Relaxed crystal structures

InSnAsSe (R3m), relaxed in HSE06+D3:
{"group": "R3m", "cell": {"a": 4.068, "c": 24.538}, "sites": [["Se", "3a", 0, 0, 0], ["In", "3a", 0, 0, 0.3823], ["As", "3a", 0, 0, 0.4868], ["Sn", "3a", 0, 0, 0.2072]]}

BiInTeSe (R3m), relaxed in HSE06+D3:
{"group": "R3m", "cell": {"a": 4.311, "c": 21.314}, "sites": [["In", "3a", 0, 0, 0], ["Se", "3a", 0, 0, 0.741], ["Bi", "3a", 0, 0, 0.4882], ["Te", "3a", 0, 0, 0.2384]]}

InGeAsSe (R3m), relaxed in HSE06+D3:
{"group": "R3m", "cell": {"a": 3.84, "c": 23.88}, "sites": [["Se", "3a", 0, 0, 0], ["In", "3a", 0, 0, 0.7228], ["Ge", "3a", 0, 0, 0.8316], ["As", "3a", 0, 0, 0.544]]}

YInTeSe (R3m), relaxed in HSE06+D3:
{"group": "R3m", "cell": {"a": 4.17, "c": 23.384}, "sites": [["In", "3a", 0, 0, 0], ["Se", "3a", 0, 0, 0.7614], ["Y", "3a", 0, 0, 0.4926], ["Te", "3a", 0, 0, 0.2392]]}

ScInSeS (R3m), relaxed in HSE06+D3:
{"group": "R3m", "cell": {"a": 3.755, "c": 22.391}, "sites": [["In", "3a", 0, 0, 0], ["S", "3a", 0, 0, 0.7679], ["Sc", "3a", 0, 0, 0.4959], ["Se", "3a", 0, 0, 0.2332]]}

TlInSeS (R3m), relaxed in HSE06+D3:
{"group": "R3m", "cell": {"a": 3.889, "c": 22.324}, "sites": [["Tl", "3a", 0, 0, 0], ["S", "3a", 0, 0, 0.7654], ["In", "3a", 0, 0, 0.4947], ["Se", "3a", 0, 0, 0.2306]]}

TlInSeS (R3m), relaxed in r2SCAN:
{"group": "R3m", "cell": {"a": 3.958, "c": 22.765}, "sites": [["Tl", "3a", 0, 0, 0], ["S", "3a", 0, 0, 0.7655], ["In", "3a", 0, 0, 0.4943], ["Se", "3a", 0, 0, 0.2288]]}

TlInSe2 (R3m), relaxed in r2SCAN:
{"group": "R3m", "cell": {"a": 4.031, "c": 23.225}, "sites": [["Se", "3a", 0, 0, 0], ["In", "3a", 0, 0, 0.3991], ["Se", "3a", 0, 0, 0.7982], ["Tl", "3a", 0, 0, 0.2307]]}

TlInSe2 (R3m), relaxed in HSE06+D3:
{"group": "R3m", "cell": {"a": 3.955, "c": 22.751}, "sites": [["Se", "3a", 0, 0, 0], ["In", "3a", 0, 0, 0.4004], ["Se", "3a", 0, 0, 0.8004], ["Tl", "3a", 0, 0, 0.2325]]}

TlInSe2 (R-3m), relaxed in HSE06+D3:
{"group": "R-3m", "cell": {"a": 3.974, "c": 22.574}, "sites": [["Tl", "3a", 0, 0, 0], ["In", "3b", 0, 0, 0.5], ["Se", "6c", 0, 0, 0.2337]]}
